Crystal record: Ca2TeF2 (I4/mmm)

Ca2TeF2 was derived from Sr2TeF2 (I4/mmm; itself a constructed crystal) by replacing Sr by Ca.

How was it computed?
VASP relaxed the cell in r2SCAN, with PBE PAW potentials (F, Ca_sv, Te), a 520 eV cutoff, Gaussian smearing of 0.1 eV. That geometry also served for the hybrid HSE06 (VASP).

Computing times, on virtual CPUs of a shared Intel Xeon server
Method | k-points | One run
r2SCAN (VASP) | 9×9×9 | 5.9 min on 1 CPU
HLE17 (VASP) | 9×9×9 | 11 min on 1 CPU
MS2 (VASP) | 9×9×9 | 13 min on 1 CPU
N12-SX (VASP) | 5×5×5 | 4.6 min on 12 CPUs
HSE06 (VASP) | 8×8×8 | 8.2 min on 16 CPUs
HSE06+BSE (VASP) | 7×7×7 | 15 min on 16 CPUs
One run is the wall time to compute the 5-atom cell from scratch, at fixed geometry with those k-points, plus any analysis of its bands, orbitals and charges, which differs between methods. HSE06 (VASP) takes its exact exchange from every second k-point along each axis. The time of a method with +BSE in its name includes its semilocal bands and screening, but not the run whose gap it borrows.

Spin-orbit coupling is left out of the properties listed below, though the crystal holds Te. For the thermal conductivity, force constants were fitted to randomly displaced supercells, with k-meshes of their own, for the phonons' Boltzmann equation with three-phonon, four-phonon and isotope scattering. The crystal is perfect, ordered and at its 0 K volume, and conduction and scattering by electrons are left out. With r2SCAN or PBEsol, half of about 90 measured crystals came within a fifth and nine in ten within a factor of 2, not counting the softest and most anharmonic, for which no value is given. Heat that tunnels between modes is added, by Wigner's formula. Where no program gave Born charges under r2SCAN, PBEsol's were used, which in eleven tests changed a value by up to 4%. A learned potential lacks long-range dipole forces, and is typically 10 to 25% from DFT.

Where are the atoms?
data_Ca2TeF2
_symmetry_space_group_name_H-M 'I4/mmm'
_symmetry_Int_Tables_number 139
_cell_length_a 3.963
_cell_length_b 3.963
_cell_length_c 12.477
_cell_angle_alpha 90
_cell_angle_beta 90
_cell_angle_gamma 90
loop_
_atom_site_label
_atom_site_fract_x
_atom_site_fract_y
_atom_site_fract_z
F1 0 0.5 0.25
Ca1 0 0 0.3514
Te1 0 0 0

What is known of its stability?
At 0 K, r2SCAN finds no imaginary vibration at the zone centre.

What does the calculation predict?
Band gap (eV): r2SCAN gives 2.04, HSE06 gives 2.30
Formation energy (eV/atom): r2SCAN gives −3.283
Volume per atom (Å³): r2SCAN gives 19.59
Mean lattice thermal conductivity at 300 K (W/(m K)): r2SCAN gives 4.48

In r2SCAN the gap is indirect; the valence edge is mainly Te p. The machine-learned potential PET-MAD-S 1.6 disagrees on the mean lattice thermal conductivity at 300 K, giving 5.90 W/(m K). Excitons were added by the Bethe-Salpeter equation (HSE06+BSE, in VASP), on r2SCAN bands moved rigidly to the gap of HSE06. In tests, such excitons' binding energies lay 10 to 90% above those of published calculations. The ions are held still. In a polar crystal their screening weakens the real binding, at times severalfold if it is well under 1 eV. The equation's k-mesh and limited bands can put its refractive index 5% off, or 10% near the absorption edge. HSE06's gap is often 1 to 3 eV too narrow in a wide-gap crystal, and about 1 eV in a thin film, which puts the excitons too low by as much, and an index up to 15% too high. In HSE06+BSE, the lowest direct exciton's binding energy is 0.50 eV, the lowest bright exciton's energy is 2.66 eV and the mean refractive index at 589 nm is 2.64. The binding energy counts from the smallest direct gap, and that exciton is bright.